Relaxed crystal structures

Sc5Ge3 (P63/mcm), relaxed in PBEsol:
{"group": "P6_3/mcm", "cell": {"a": 7.877, "c": 5.82}, "sites": [["Sc", "4d", "1/3", "2/3", 0], ["Sc", "6g", 0.2406, 0, 0.25], ["Ge", "6g", 0.6058, 0, 0.25]]}

Zr5Ge3 (P63/mcm), relaxed in r2SCAN:
{"group": "P6_3/mcm", "cell": {"a": 8.081, "c": 5.617}, "sites": [["Zr", "4d", "1/3", "2/3", 0], ["Zr", "6g", 0.2544, 0, 0.25], ["Ge", "6g", 0.6125, 0, 0.25]]}

Zr5Ge3B (P63/mcm), relaxed in r2SCAN:
{"group": "P6_3/mcm", "cell": {"a": 8.132, "c": 5.669}, "sites": [["Zr", "4d", "1/3", "2/3", 0], ["Zr", "6g", 0.2406, 0, 0.25], ["Ge", "6g", 0.6038, 0, 0.25], ["B", "2b", 0, 0, 0]]}

La5Ge3 (P63/mcm), relaxed in r2SCAN:
{"group": "P6_3/mcm", "cell": {"a": 9.028, "c": 6.955}, "sites": [["La", "4d", "1/3", "2/3", 0], ["La", "6g", 0.2502, 0, 0.25], ["Ge", "6g", 0.6091, 0, 0.25]]}

Hf5Ge3 (P63/mcm), relaxed in r2SCAN:
{"group": "P6_3/mcm", "cell": {"a": 7.96, "c": 5.53}, "sites": [["Hf", "4d", "1/3", "2/3", 0], ["Hf", "6g", 0.2525, 0, 0.25], ["Ge", "6g", 0.6109, 0, 0.25]]}

Nb5Ge3B (P63/mcm), relaxed in r2SCAN:
{"group": "P6_3/mcm", "cell": {"a": 7.743, "c": 5.325}, "sites": [["Nb", "4d", "1/3", "2/3", 0], ["Nb", "6g", 0.2442, 0, 0.25], ["Ge", "6g", 0.5993, 0, 0.25], ["B", "2b", 0, 0, 0]]}

V5Ge3B (P63/mcm), no spin, relaxed in r2SCAN:
{"group": "P6_3/mcm", "cell": {"a": 7.302, "c": 4.905}, "sites": [["V", "4d", "1/3", "2/3", 0], ["V", "6g", 0.2434, 0, 0.25], ["Ge", "6g", 0.6004, 0, 0.25], ["B", "2b", 0, 0, 0]]}

Ta5Ge3B (P63/mcm), relaxed in r2SCAN:
{"group": "P6_3/mcm", "cell": {"a": 7.687, "c": 5.326}, "sites": [["Ta", "4d", "1/3", "2/3", 0], ["Ta", "6g", 0.244, 0, 0.25], ["Ge", "6g", 0.5984, 0, 0.25], ["B", "2b", 0, 0, 0]]}
